Relaxed point defects in Se3Ca4Au2 (P-3m1)

Each is one defect in a periodic cell, named by the atoms that it adds and removes. Nearby atoms may have rearranged, and its site needn't be the most stable one. Unless it was free, the lattice is the bulk crystal's, which may come from another functional.

One interstitial Se atom (Au14Ca28Se22, charge +4), relaxed in r2SCAN:
64
Lattice="-8.4624 -7.3286 0 -10.5779 3.6643 0 0 0 -15.0356" pbc="T T T"
Ca -12.744 -4.856 -13.359
Ca -8.63 -4.785 -13.448
Ca -14.778 -1.165 -13.398
Ca -10.634 -1.177 -13.364
Ca -6.376 -1.2 -13.364
Ca -8.499 2.361 -13.404
Ca -2.15 -1.2 -13.339
Se -17.052 -2.407 -12.101
Se -8.54 -2.365 -11.573
Se -10.682 -6.054 -11.526
Se -12.71 -2.386 -11.508
Se -4.207 -2.444 -11.503
Se -10.642 1.214 -11.485
Se -6.383 1.187 -11.513
Ca -6.422 -3.438 -10.003
Ca -0.204 -0.025 -9.952
Ca -10.596 -3.601 -9.918
Ca -14.396 -3.913 -9.752
Ca -4.298 -0.066 -9.823
Ca -8.522 0.064 -9.836
Ca -12.722 -0.001 -9.701
Se -16.745 -2.489 -9.592
Au -12.52 -5.177 -7.687
Au -6.654 -1.433 -7.703
Au -10.298 -1.196 -7.679
Au -2.271 -0.896 -7.667
Au -9.964 -5.636 -7.495
Au -8.646 -3.209 -7.546
Au -12.659 -2.387 -7.494
Au -6.539 1.187 -7.533
Au -10.545 1.428 -7.514
Au -4.255 -2.644 -7.44
Au -7.357 -5.491 -7.187
Au -16.826 -4.308 -7.19
Au -15.202 -1.691 -7.204
Ca -14.375 -3.947 -5.407
Ca -12.764 -0.036 -5.393
Ca -4.266 -0.071 -5.343
Ca -8.533 0.151 -5.323
Ca -10.528 -3.659 -5.16
Ca -6.376 -3.389 -5.214
Ca -0.253 -0.076 -5.212
Au -16.695 -2.551 -4.835
Se -10.613 -1.171 -3.679
Se -2.242 -1.296 -3.606
Se -6.417 -1.061 -3.606
Se -12.581 -4.979 -3.548
Se -8.465 -4.868 -3.506
Se -14.795 -1.168 -3.511
Se -8.495 2.451 -3.498
Ca -12.725 -2.421 -1.797
Ca -8.504 -2.397 -1.793
Ca -4.304 -2.402 -1.754
Ca -10.644 1.23 -1.789
Ca -10.582 -6.134 -1.738
Ca -16.952 -2.413 -1.65
Ca -6.35 1.265 -1.75
Se -10.662 -3.609 -0.085
Se -12.718 0.037 -0.062
Se -8.503 -0.002 -0.073
Se -14.814 -3.652 -0.045
Se -6.398 -3.598 -0.046
Se -4.261 0.021 -0.02
Se -0.052 -0.012 -0.038

One interstitial Se atom (Au14Ca28Se22, charge -2), relaxed in r2SCAN:
64
Lattice="-8.4624 -7.3286 0 -10.5779 3.6643 0 0 0 -15.0356" pbc="T T T"
Ca -12.66 -4.891 -13.399
Ca -8.482 -4.902 -13.399
Ca -10.578 -1.232 -13.434
Ca -6.341 -1.231 -13.429
Ca -2.118 -1.195 -13.398
Ca -8.458 2.443 -13.44
Ca -14.792 -1.224 -13.278
Se -17 -2.489 -11.803
Se -12.59 -2.505 -11.787
Se -8.501 -2.448 -11.777
Se -4.226 -2.35 -11.789
Se -10.536 1.236 -11.81
Se -6.329 1.173 -11.793
Se -10.576 -6.101 -11.69
Ca -14.85 -3.838 -10.061
Ca -8.45 -0.022 -10.098
Ca -19.006 -3.655 -10.001
Ca -6.447 -3.58 -10.046
Ca -4.227 -0.037 -9.97
Ca -12.515 0.065 -10.046
Ca -10.603 -3.663 -9.922
Se -14.77 -1.239 -9.286
Au -2.057 -1.188 -8.267
Au -6.403 -1.144 -8.251
Au -8.543 2.324 -8.293
Au -12.73 -4.942 -8.211
Au -8.453 -4.892 -8.199
Au -10.437 -1.196 -8.22
Au -12.462 -2.509 -6.966
Au -10.603 -6.092 -6.906
Au -17.07 -2.632 -6.924
Au -8.393 -2.473 -6.873
Au -4.245 -2.175 -6.921
Au -10.651 1.19 -6.878
Au -6.423 1.306 -6.866
Au -14.797 -1.207 -6.719
Ca -8.49 0.009 -5.155
Ca -10.519 -3.664 -5.148
Ca -6.31 -3.679 -5.053
Ca -0.06 -0.032 -5.137
Ca -4.277 0.095 -5.15
Ca -14.82 -3.617 -5.045
Ca -12.737 0.001 -5.046
Se -8.441 -4.904 -3.403
Se -12.684 -4.842 -3.406
Se -10.585 -1.221 -3.397
Se -6.348 -1.204 -3.412
Se -2.16 -1.213 -3.4
Se -8.483 2.452 -3.39
Se -14.814 -1.211 -3.187
Ca -10.581 -6.102 -1.758
Ca -16.929 -2.449 -1.676
Ca -12.688 -2.434 -1.678
Ca -8.452 -2.446 -1.745
Ca -4.245 -2.425 -1.681
Ca -10.596 1.225 -1.732
Ca -6.348 1.236 -1.741
Se -10.554 -3.68 -0.081
Se -8.459 -0.003 -0.083
Se -4.227 0.029 -0.072
Se -0.027 -0.002 -0.073
Se -14.796 -3.67 -0.022
Se -6.355 -3.668 -0.02
Se -12.697 0.015 -0.021

One interstitial Se atom (Au14Ca28Se22, charge -1, atomic moments summing to 0.5 μB), relaxed in r2SCAN:
64
Lattice="-8.4624 -7.3286 0 -10.5779 3.6643 0 0 0 -15.0356" pbc="T T T"
Ca -12.667 -4.899 -13.404
Ca -8.48 -4.898 -13.403
Ca -14.803 -1.227 -13.374
Ca -10.581 -1.224 -13.423
Ca -6.347 -1.237 -13.424
Ca -2.113 -1.199 -13.402
Ca -8.456 2.441 -13.429
Se -16.96 -2.467 -11.783
Se -12.644 -2.475 -11.775
Se -8.507 -2.441 -11.751
Se -4.229 -2.405 -11.774
Se -10.54 1.242 -11.773
Se -6.337 1.161 -11.773
Se -10.572 -6.105 -11.686
Ca -14.797 -3.799 -10.116
Ca -6.433 -3.621 -10.084
Ca -12.594 0.065 -10.093
Ca -18.996 -3.654 -9.987
Ca -8.467 -0.014 -10.043
Ca -4.231 -0.044 -9.996
Ca -10.609 -3.653 -9.948
Se -14.792 -1.254 -9.047
Au -2.07 -1.201 -8.257
Au -8.429 2.397 -8.28
Au -12.716 -4.95 -8.237
Au -8.467 -4.871 -8.203
Au -10.56 -1.168 -8.215
Au -6.391 -1.212 -8.247
Au -10.596 -6.101 -6.909
Au -17.089 -2.579 -6.91
Au -12.51 -2.557 -6.93
Au -8.483 -2.43 -6.93
Au -4.231 -2.191 -6.904
Au -6.369 1.224 -6.896
Au -10.562 1.261 -6.941
Au -14.801 -1.201 -6.511
Ca -8.475 0.016 -5.159
Ca -14.822 -3.747 -5.064
Ca -10.543 -3.678 -5.129
Ca -6.44 -3.599 -5.089
Ca -0.048 -0.005 -5.12
Ca -12.594 0.065 -5.095
Ca -4.239 0.07 -5.117
Se -12.684 -4.867 -3.394
Se -8.458 -4.889 -3.4
Se -10.563 -1.217 -3.409
Se -6.353 -1.195 -3.415
Se -2.132 -1.21 -3.399
Se -8.483 2.438 -3.398
Se -14.809 -1.213 -3.335
Ca -10.577 -6.103 -1.734
Ca -16.919 -2.442 -1.719
Ca -12.693 -2.429 -1.722
Ca -8.46 -2.44 -1.732
Ca -4.24 -2.441 -1.726
Ca -10.583 1.224 -1.724
Ca -6.348 1.225 -1.726
Se -10.57 -3.668 -0.068
Se -8.462 -0.004 -0.065
Se -4.228 0.005 -0.064
Se -0.008 0 -0.065
Se -14.798 -3.67 -0.047
Se -6.353 -3.668 -0.047
Se -12.695 0.011 -0.045

Ca in place of one Au atom (Au13Ca29Se21, charge +3), loosely relaxed in r2SCAN:
63
Lattice="-8.4624 -7.3286 0 -10.5779 3.6643 0 0 0 -15.0356" pbc="T T T"
Se -14.776 -3.589 -15.008
Se -12.645 0.084 -15.03
Se -8.402 0.098 -15.019
Se -4.158 0.094 -15.034
Ca -8.419 -4.854 -13.352
Ca -10.554 -1.129 -13.372
Ca -6.275 -1.091 -13.356
Ca -12.675 -4.844 -13.312
Ca -14.792 -1.143 -13.342
Ca -2.044 -1.14 -13.331
Ca -8.408 2.517 -13.283
Se -8.441 -2.374 -11.658
Se -12.74 -2.353 -11.614
Se -4.148 -2.276 -11.601
Se -10.551 -6.124 -11.522
Se -16.941 -2.381 -11.509
Se -10.547 1.25 -11.53
Se -6.272 1.29 -11.496
Ca -10.621 -3.617 -10.256
Ca -6.244 -3.448 -10.159
Ca -8.375 0.002 -9.963
Ca -12.775 0.056 -9.913
Ca -14.852 -3.606 -9.757
Ca -10.562 3.622 -9.843
Ca -4.252 0.06 -9.558
Au -15.836 -1.036 -7.799
Au -6.178 -1.58 -7.661
Au -10.45 -5.997 -7.577
Au -12.955 -4.839 -7.584
Au -13.361 -2.023 -7.574
Au -9.396 1.499 -7.557
Au -10.86 -3.189 -7.514
Au -11.258 -0.373 -7.458
Au -6.75 1.212 -7.494
Au -12.05 2.355 -7.541
Au -8.778 -1.57 -7.409
Au -16.964 -3.348 -7.336
Ca -8.125 -4.419 -7.175
Au -3.767 -2.568 -7.126
Ca -4.122 0.064 -5.47
Ca -14.782 -3.641 -5.292
Ca -10.522 3.57 -5.154
Ca -5.876 -3.373 -5.024
Ca -8.314 0.062 -5.024
Ca -12.615 0.103 -4.934
Ca -10.653 -3.481 -4.768
Se -8.273 -4.758 -3.824
Se -12.708 -4.856 -3.484
Se -2.06 -1.09 -3.456
Se -8.389 2.524 -3.471
Se -14.681 -1.222 -3.419
Se -6.196 -1.072 -3.419
Se -10.479 -1.072 -3.334
Ca -10.548 -6.037 -1.732
Ca -16.849 -2.374 -1.741
Ca -8.351 -2.336 -1.687
Ca -4.142 -2.339 -1.667
Ca -10.508 1.347 -1.666
Ca -6.284 1.325 -1.687
Ca -12.645 -2.398 -1.641
Se -8.397 -7.227 -0.024
Se -10.505 -3.612 -0.02
Se -6.296 -3.591 -0.017

Ca in place of one Au atom (Au13Ca29Se21, charge +4, atomic moments summing to 0.3 μB), relaxed in r2SCAN:
63
Lattice="-8.4624 -7.3286 0 -10.5779 3.6643 0 0 0 -15.0356" pbc="T T T"
Se -14.726 -3.587 -15.003
Se -12.599 0.109 -15.013
Se -8.359 0.1 -15.033
Ca -10.465 -1.111 -13.38
Ca -6.224 -1.111 -13.356
Ca -12.575 -4.858 -13.323
Ca -8.363 -4.846 -13.328
Ca -14.743 -1.126 -13.348
Ca -2.006 -1.11 -13.303
Ca -8.355 2.532 -13.301
Se -12.6 -2.348 -11.656
Se -8.359 -2.351 -11.632
Se -4.142 -2.292 -11.558
Se -10.496 -6.125 -11.483
Se -16.836 -2.372 -11.525
Se -6.174 1.266 -11.519
Se -10.465 1.352 -11.546
Ca -10.492 -3.626 -10.208
Ca -6.228 -3.523 -10.088
Ca -12.624 0.105 -10.111
Ca -14.658 -3.602 -10.015
Ca -8.34 0.099 -10.049
Ca -18.915 -3.559 -9.691
Ca -4.186 -0.004 -9.529
Au -10.601 -5.852 -7.608
Au -5.739 -4.901 -7.534
Au -13.177 -4.835 -7.49
Au -16.227 -3.881 -7.533
Au -11.135 -3.001 -7.509
Au -13.712 -2.044 -7.51
Au -6.327 -1.82 -7.521
Au -9.007 -1.315 -7.533
Au -1.709 -1.196 -7.533
Au -11.63 -0.267 -7.489
Au -6.811 0.859 -7.488
Au -9.622 1.528 -7.508
Au -3.852 -2.819 -7.421
Ca -8.392 -4.129 -7.096
Ca -4.14 0.041 -5.52
Ca -10.439 3.598 -5.332
Ca -14.711 -3.622 -5.013
Ca -5.885 -3.437 -4.956
Ca -8.338 0.076 -4.983
Ca -12.61 0.132 -4.877
Ca -10.749 -3.479 -4.771
Se -8.307 -4.737 -3.95
Se -6.17 -1.068 -3.455
Se -2.018 -1.044 -3.545
Se -8.405 2.551 -3.473
Se -12.677 -4.899 -3.422
Se -14.644 -1.191 -3.351
Se -10.477 -1.079 -3.336
Ca -10.498 -6.043 -1.736
Ca -16.826 -2.376 -1.698
Ca -8.322 -2.333 -1.697
Ca -4.097 -2.307 -1.665
Ca -6.262 1.309 -1.66
Ca -10.492 1.365 -1.67
Ca -12.592 -2.387 -1.583
Se -8.366 -7.217 -0.021
Se -10.438 -3.612 -0.022
Se -6.253 -3.585 -0.033
Se -4.109 0.092 0

Ca in place of one Se atom (Au14Ca29Se20, charge +2), loosely relaxed in r2SCAN:
63
Lattice="-8.4624 -7.3286 0 -10.5779 3.6643 0 0 0 -15.0356" pbc="T T T"
Se -14.786 -3.685 -15.003
Se -12.686 -0.004 -15.028
Se -8.46 0.023 -14.998
Se -4.257 -0.009 -14.993
Ca -8.455 -4.889 -13.366
Ca -12.716 -4.894 -13.273
Ca -2.093 -1.263 -13.311
Ca -14.774 -1.208 -13.314
Ca -10.609 -1.217 -13.299
Ca -6.339 -1.2 -13.277
Ca -8.441 2.417 -13.27
Se -10.584 -6.168 -11.677
Se -16.855 -2.445 -11.655
Se -8.493 -2.408 -11.657
Se -4.179 -2.425 -11.577
Se -12.732 -2.423 -11.542
Se -10.562 1.156 -11.525
Se -6.356 1.224 -11.458
Ca -10.589 -3.768 -10.078
Ca -18.948 -3.649 -10.083
Ca -6.387 -3.609 -10.089
Ca -14.809 -3.632 -9.761
Ca -8.461 -0.062 -9.765
Ca -12.709 0.004 -9.772
Ca -4.203 -0.008 -9.811
Au -8.444 -4.898 -8.422
Au -1.803 -0.874 -8.07
Au -12.484 -4.899 -7.967
Au -10.512 -1.67 -8.041
Au -6.387 -1.398 -7.983
Au -15.231 -1.061 -8.034
Au -8.549 2.614 -7.871
Au -10.606 0.859 -7.202
Au -13.062 -2.296 -7.137
Au -3.896 -2.221 -7.12
Au -6.333 1.209 -7.11
Au -10.285 -5.876 -6.56
Au -8.421 -2.781 -6.614
Au -17.261 -2.253 -6.553
Ca -11.172 -3.322 -5.328
Ca -5.766 -3.306 -5.323
Ca -10.595 3.001 -5.338
Ca -14.992 -3.648 -5.193
Ca -8.387 -0.145 -5.213
Ca -4.137 0.145 -5.178
Ca -12.719 -0.006 -5.123
Ca -8.474 -4.846 -4.468
Se -12.731 -4.842 -3.419
Se -14.826 -1.219 -3.399
Se -10.569 -1.219 -3.437
Se -6.298 -1.21 -3.42
Se -2.117 -1.213 -3.401
Se -8.491 2.377 -3.444
Ca -4.233 -2.454 -1.657
Ca -12.681 -2.44 -1.666
Ca -10.586 1.227 -1.668
Ca -6.35 1.219 -1.694
Ca -10.662 -6.146 -1.588
Ca -16.857 -2.504 -1.599
Ca -8.448 -2.351 -1.593
Se -10.578 -3.662 0
Se -6.345 -3.664 0
Se -10.567 3.654 0.001

Ca in place of one Se atom (Au14Ca29Se20, charge +4), loosely relaxed in r2SCAN:
63
Lattice="-8.4624 -7.3286 0 -10.5779 3.6643 0 0 0 -15.0356" pbc="T T T"
Se -14.848 -3.657 -15.016
Se -10.569 -3.701 -15.018
Se -6.337 -3.717 -14.987
Se -12.663 0.036 -15.022
Se -8.505 0.009 -14.992
Se -4.194 0.03 -14.992
Ca -12.669 -4.887 -13.261
Ca -14.816 -1.248 -13.264
Ca -10.591 -1.206 -13.26
Ca -6.347 -1.225 -13.231
Ca -8.462 -4.639 -13.107
Ca -2.326 -1.351 -13.111
Ca -8.247 2.314 -13.112
Se -10.54 -6.137 -11.683
Se -16.959 -2.463 -11.676
Se -10.57 1.259 -11.68
Se -12.695 -2.446 -11.607
Se -4.312 -2.526 -11.502
Se -8.491 -2.336 -11.496
Se -6.241 1.185 -11.501
Ca -10.571 3.658 -9.985
Ca -10.649 -3.655 -9.87
Ca -14.766 -3.617 -9.874
Ca -12.672 -0.072 -9.875
Ca -6.452 -3.688 -9.787
Ca -4.154 -0.085 -9.798
Ca -8.423 0.094 -9.774
Au -8.678 -4.98 -8.154
Au -1.916 -1.364 -8.166
Au -12.707 -4.989 -8.067
Au -8.425 2.677 -8.138
Au -14.889 -1.159 -8.036
Au -10.5 -1.171 -8.03
Au -6.323 -1.222 -8.015
Au -12.704 -2.451 -7.168
Au -8.428 -2.556 -6.954
Au -10.674 -6.331 -6.88
Au -17.085 -2.251 -6.865
Au -4.126 -2.344 -6.917
Au -10.346 1.272 -6.856
Au -6.467 1.254 -6.916
Ca -10.663 -3.792 -5.397
Ca -14.888 -3.516 -5.383
Ca -12.53 -0.017 -5.385
Ca -8.472 -7.316 -5.179
Ca -6.26 -3.538 -5.16
Ca -8.406 -0.119 -5.15
Ca -4.366 0.026 -5.142
Se -12.985 -4.758 -3.585
Se -10.529 -1.534 -3.582
Se -14.561 -1.028 -3.588
Se -6.344 -1.22 -3.334
Se -8.443 -5.061 -3.161
Se -1.987 -1.109 -3.171
Se -8.634 2.518 -3.157
Ca -11.151 -5.771 -1.885
Ca -16.355 -2.113 -1.887
Ca -10.575 0.568 -1.886
Ca -8.405 -2.537 -1.652
Ca -12.698 -2.439 -1.728
Ca -4.181 -2.352 -1.653
Ca -6.456 1.224 -1.653
Ca -0.011 0.001 -1.539

Ca in place of one Se atom (Au14Ca29Se20, charge +3, atomic moments summing to 0.2 μB), relaxed in r2SCAN:
63
Lattice="-8.4624 -7.3286 0 -10.5779 3.6643 0 0 0 -15.0356" pbc="T T T"
Se -14.821 -3.65 -15.016
Se -10.586 -3.679 -15.015
Se -6.319 -3.685 -14.993
Se -12.675 0.01 -15.019
Se -8.487 -0.013 -14.994
Se -4.224 0.028 -14.996
Ca -12.692 -4.885 -13.257
Ca -14.803 -1.229 -13.259
Ca -10.58 -1.224 -13.256
Ca -8.461 -4.782 -13.198
Ca -2.203 -1.279 -13.196
Ca -6.347 -1.224 -13.236
Ca -8.371 2.387 -13.199
Se -10.565 -6.121 -11.651
Se -4.258 -2.485 -11.559
Se -16.936 -2.446 -11.645
Se -12.692 -2.445 -11.596
Se -8.48 -2.406 -11.551
Se -10.57 1.227 -11.643
Se -6.306 1.213 -11.559
Ca -10.573 3.657 -9.973
Ca -10.623 -3.666 -9.886
Ca -14.785 -3.631 -9.891
Ca -4.183 -0.059 -9.862
Ca -12.675 -0.046 -9.89
Ca -6.413 -3.681 -9.844
Ca -8.436 0.058 -9.838
Au -1.977 -1.321 -8.161
Au -12.711 -4.971 -8.09
Au -8.619 -4.959 -8.145
Au -14.866 -1.163 -8.051
Au -6.326 -1.219 -8.066
Au -8.431 2.611 -8.133
Au -10.513 -1.189 -8.043
Au -12.704 -2.457 -7.085
Au -10.655 -6.274 -6.879
Au -8.422 -2.532 -6.932
Au -4.16 -2.357 -6.895
Au -17.042 -2.299 -6.871
Au -6.441 1.236 -6.897
Au -10.411 1.263 -6.873
Ca -10.63 -3.774 -5.33
Ca -14.889 -3.553 -5.317
Ca -12.562 0.004 -5.322
Ca -8.47 -7.317 -5.171
Ca -6.283 -3.568 -5.138
Ca -8.421 -0.086 -5.14
Ca -4.33 0.019 -5.12
Se -12.946 -4.775 -3.553
Se -10.535 -1.488 -3.557
Se -14.597 -1.055 -3.555
Se -6.349 -1.219 -3.338
Se -8.452 -5.035 -3.178
Se -1.997 -1.128 -3.183
Se -8.609 2.509 -3.176
Ca -11.124 -5.789 -1.835
Ca -16.389 -2.125 -1.834
Ca -10.57 0.595 -1.836
Ca -12.694 -2.439 -1.721
Ca -4.188 -2.36 -1.652
Ca -6.441 1.223 -1.65
Ca -8.413 -2.522 -1.649
Ca -0.009 -0.001 -1.502

Au in place of one Ca atom (Au15Ca27Se21, charge -1), relaxed in r2SCAN:
63
Lattice="-8.4624 -7.3286 0 -10.5779 3.6643 0 0 0 -15.0356" pbc="T T T"
Se -12.673 -0.016 -15.029
Se -8.45 0.012 -15.027
Au -9.613 -5.557 -13.764
Ca -12.692 -4.882 -13.312
Ca -6.37 -1.279 -13.332
Ca -14.856 -1.23 -13.337
Ca -10.531 -1.234 -13.302
Ca -2.112 -1.238 -13.329
Ca -8.444 2.479 -13.295
Se -16.819 -2.501 -11.566
Se -4.223 -2.458 -11.627
Se -12.663 -2.438 -11.623
Se -8.455 -2.349 -11.565
Se -10.575 1.238 -11.62
Se -6.334 1.207 -11.616
Se -10.632 -6.146 -11.489
Ca -6.384 -3.706 -10.017
Ca -18.966 -3.632 -9.97
Ca -10.512 -3.628 -9.957
Ca -14.758 -3.676 -9.897
Ca -4.288 -0.056 -9.896
Ca -12.688 0.007 -9.925
Ca -8.455 0.018 -9.887
Au -2.075 -1.191 -8.166
Au -12.621 -4.912 -8.136
Au -8.439 -4.882 -8.149
Au -6.352 -1.282 -8.105
Au -14.804 -1.189 -8.133
Au -10.602 -1.202 -8.105
Au -8.438 2.466 -8.086
Au -10.527 -6.111 -6.859
Au -12.715 -2.468 -6.903
Au -8.498 -2.451 -6.889
Au -16.914 -2.413 -6.877
Au -4.182 -2.415 -6.893
Au -10.572 1.244 -6.881
Au -6.311 1.2 -6.93
Ca -19.01 -3.654 -5.086
Ca -14.812 -3.677 -5.123
Ca -10.581 -3.665 -5.102
Ca -6.333 -3.633 -5.125
Ca -12.673 -0.006 -5.127
Ca -8.448 0.013 -5.122
Ca -4.207 0.008 -5.114
Se -12.694 -4.886 -3.408
Se -8.446 -4.871 -3.399
Se -14.8 -1.219 -3.435
Se -10.559 -1.237 -3.407
Se -6.332 -1.202 -3.424
Se -2.097 -1.225 -3.411
Se -8.449 2.45 -3.39
Ca -10.565 -6.104 -1.703
Ca -8.4 -2.46 -1.656
Ca -16.916 -2.384 -1.656
Ca -12.725 -2.432 -1.716
Ca -4.217 -2.443 -1.692
Ca -10.578 1.171 -1.712
Ca -6.342 1.219 -1.688
Se -10.612 -3.585 -0.061
Se -10.526 3.581 -0.057
Se -14.802 -3.672 -0.003
Se -6.276 -3.63 -0.039
Se -4.236 0.001 -0.001

Se in place of one Ca atom (Au14Ca27Se22, charge +2), relaxed in r2SCAN:
63
Lattice="-8.4624 -7.3286 0 -10.5779 3.6643 0 0 0 -15.0356" pbc="T T T"
Se -6.339 -3.632 -15.027
Se -8.445 0.001 -15.032
Ca -8.442 -4.91 -13.275
Ca -12.757 -4.844 -13.347
Ca -10.571 -1.301 -13.347
Ca -14.75 -1.174 -13.326
Ca -6.346 -1.217 -13.284
Ca -2.097 -1.194 -13.29
Ca -8.493 2.46 -13.285
Se -10.717 -5.997 -11.74
Se -16.752 -2.373 -11.685
Se -10.602 1.023 -11.732
Se -8.413 -2.464 -11.468
Se -12.684 -2.432 -11.463
Se -4.227 -2.416 -11.472
Se -6.378 1.217 -11.503
Ca -8.562 0.069 -9.97
Ca -4.125 0.089 -9.974
Ca -6.317 -3.8 -9.906
Ca -10.571 -3.739 -9.901
Ca -14.85 -3.634 -9.884
Ca -12.623 0.043 -9.871
Se -10.607 3.541 -9.793
Au -8.495 -5.428 -8.414
Au -1.792 -1.017 -8.324
Au -8.84 2.671 -8.322
Au -12.757 -4.978 -7.998
Au -10.27 -1.226 -7.828
Au -14.765 -1.074 -7.812
Au -3.988 -2.072 -7.455
Au -8.338 -3.044 -7.429
Au -6.756 1.45 -7.423
Au -6.464 -1.184 -7.179
Au -12.575 -2.44 -7.097
Au -10.619 -6.063 -6.783
Au -16.934 -2.355 -6.818
Au -10.622 1.235 -6.776
Ca -14.816 -3.586 -5.189
Ca -10.602 -3.673 -5.091
Ca -6.362 -3.663 -5.082
Ca -12.667 -0.001 -5.147
Ca -4.203 0.008 -5.112
Ca -8.495 0.101 -5.106
Ca -8.471 -7.291 -5.034
Se -12.745 -4.871 -3.511
Se -14.797 -1.173 -3.509
Se -10.554 -1.217 -3.496
Se -6.361 -1.192 -3.521
Se -8.465 -4.828 -3.424
Se -2.15 -1.228 -3.444
Se -8.427 2.48 -3.445
Ca -10.599 -6.105 -1.686
Ca -16.922 -2.41 -1.683
Ca -12.695 -2.429 -1.722
Ca -8.458 -2.421 -1.68
Ca -4.233 -2.423 -1.688
Ca -10.565 1.232 -1.688
Ca -6.355 1.242 -1.691
Se -8.462 -7.315 -0.007
Se -10.586 -3.666 -0.03
Se -14.815 -3.634 -0.02
Se -12.683 0.005 -0.026
Se -4.258 0.002 -0.001

Se in place of one Ca atom (Au14Ca27Se22, charge -2), loosely relaxed in r2SCAN:
63
Lattice="-8.4624 -7.3286 0 -10.5779 3.6643 0 0 0 -15.0356" pbc="T T T"
Ca -2.08 -1.355 -13.495
Ca -14.812 -1.264 -13.397
Ca -10.493 -1.297 -13.381
Ca -6.357 -1.278 -13.382
Ca -8.445 2.487 -13.374
Ca -12.449 -4.929 -13.276
Se -9.748 -6.103 -12.679
Se -4.212 -2.474 -11.676
Se -10.576 1.191 -11.689
Se -6.325 1.19 -11.676
Se -16.683 -2.526 -11.584
Se -12.602 -2.384 -11.64
Se -8.386 -2.287 -11.539
Se -11.123 -5.791 -10.623
Ca -8.503 -7.208 -10.261
Ca -6.356 -3.771 -10.023
Ca -14.644 -3.719 -9.953
Ca -12.684 0.036 -9.957
Ca -8.472 0.132 -9.917
Ca -10.401 -3.254 -9.775
Ca -4.564 -0.297 -9.797
Au -12.545 -5.034 -8.188
Au -8.386 -4.968 -8.233
Au -2.11 -1.175 -8.218
Au -8.471 2.622 -8.243
Au -14.738 -1.251 -8.122
Au -6.554 -1.302 -7.955
Au -10.614 -0.961 -7.971
Au -12.624 -2.563 -6.98
Au -4.244 -2.42 -7.01
Au -6.37 1.29 -7.05
Au -8.666 -2.584 -6.907
Au -10.54 1.478 -6.862
Au -10.447 -6.123 -6.8
Au -16.891 -2.371 -6.82
Ca -14.785 -3.669 -5.164
Ca -12.669 0.037 -5.241
Ca -8.473 0.024 -5.219
Ca -4.239 0.014 -5.209
Ca -6.354 -3.612 -5.145
Ca -8.39 -7.262 -4.994
Ca -10.605 -3.708 -5.029
Se -14.782 -1.203 -3.505
Se -10.568 -1.204 -3.501
Se -6.358 -1.183 -3.488
Se -2.118 -1.209 -3.467
Se -12.706 -4.928 -3.439
Se -8.426 -4.847 -3.372
Se -8.399 2.434 -3.428
Ca -12.705 -2.447 -1.768
Ca -4.22 -2.44 -1.763
Ca -10.558 1.173 -1.777
Ca -8.431 -2.465 -1.655
Ca -16.89 -2.415 -1.651
Ca -6.323 1.214 -1.706
Ca -10.525 -6.087 -1.623
Se -10.646 -3.57 -0.152
Se -10.512 3.533 -0.163
Se -6.244 -3.631 -0.079
Se -12.667 -0.056 -0.086
Se -14.753 -3.699 -0.017
Se -8.432 -0.002 -0.038
Se -4.227 -0.016 -0.036

Se in place of one Au atom (Au13Ca28Se22, charge +3), relaxed in r2SCAN:
63
Lattice="-8.4624 -7.3286 0 -10.5779 3.6643 0 0 0 -15.0356" pbc="T T T"
Se -8.448 -7.307 -15.019
Se -10.565 -3.634 -15.01
Se -6.362 -3.645 -15.02
Se -4.235 0.03 -14.995
Ca -14.766 -1.222 -13.376
Ca -12.684 -4.864 -13.296
Ca -8.482 -4.837 -13.308
Ca -10.541 -1.204 -13.288
Ca -6.388 -1.201 -13.296
Ca -2.085 -1.195 -13.33
Ca -8.432 2.432 -13.348
Se -16.884 -2.453 -11.627
Se -4.246 -2.466 -11.599
Se -10.566 -6.077 -11.495
Se -12.62 -2.454 -11.522
Se -6.386 1.224 -11.511
Se -10.5 1.272 -11.533
Se -8.526 -2.379 -11.432
Ca -6.453 -3.74 -10.072
Ca -12.627 0.044 -10.095
Ca -8.384 -7.25 -9.972
Ca -14.755 -3.625 -9.999
Ca -4.262 -0.04 -10.012
Ca -10.515 -3.736 -9.575
Ca -8.491 0.093 -9.529
Se -8.368 -4.997 -7.661
Au -15.96 -2.326 -7.553
Au -12.414 -5.783 -7.515
Au -12.834 -3.157 -7.483
Au -5.445 -3.23 -7.542
Au -8.161 -2.265 -7.475
Au -3.384 -1.53 -7.478
Au -10.72 -1.309 -7.543
Au -13.545 -0.642 -7.469
Au -6.042 -0.541 -7.508
Au -1.584 0.396 -7.498
Au -6.561 2.12 -7.484
Au -9.093 2.694 -7.54
Au -11.354 1.361 -7.422
Ca -10.504 -3.747 -5.493
Ca -8.481 0.096 -5.474
Ca -6.459 -3.674 -4.979
Ca -19.021 -3.649 -5.043
Ca -14.738 -3.581 -5.028
Ca -4.228 -0.015 -4.986
Ca -12.628 0.069 -4.865
Se -10.489 -1.256 -3.579
Se -8.529 -4.887 -3.482
Se -12.617 -4.843 -3.519
Se -6.39 -1.186 -3.502
Se -8.432 2.453 -3.515
Se -14.83 -1.167 -3.42
Se -2.091 -1.165 -3.374
Ca -10.582 -6.062 -1.658
Ca -16.932 -2.435 -1.675
Ca -12.627 -2.428 -1.72
Ca -8.473 -2.415 -1.727
Ca -10.522 1.216 -1.705
Ca -6.329 1.236 -1.727
Ca -4.253 -2.4 -1.643
Se -14.778 -3.655 -0.023
Se -12.656 0.019 -0.002
Se -8.446 0.009 -0.003
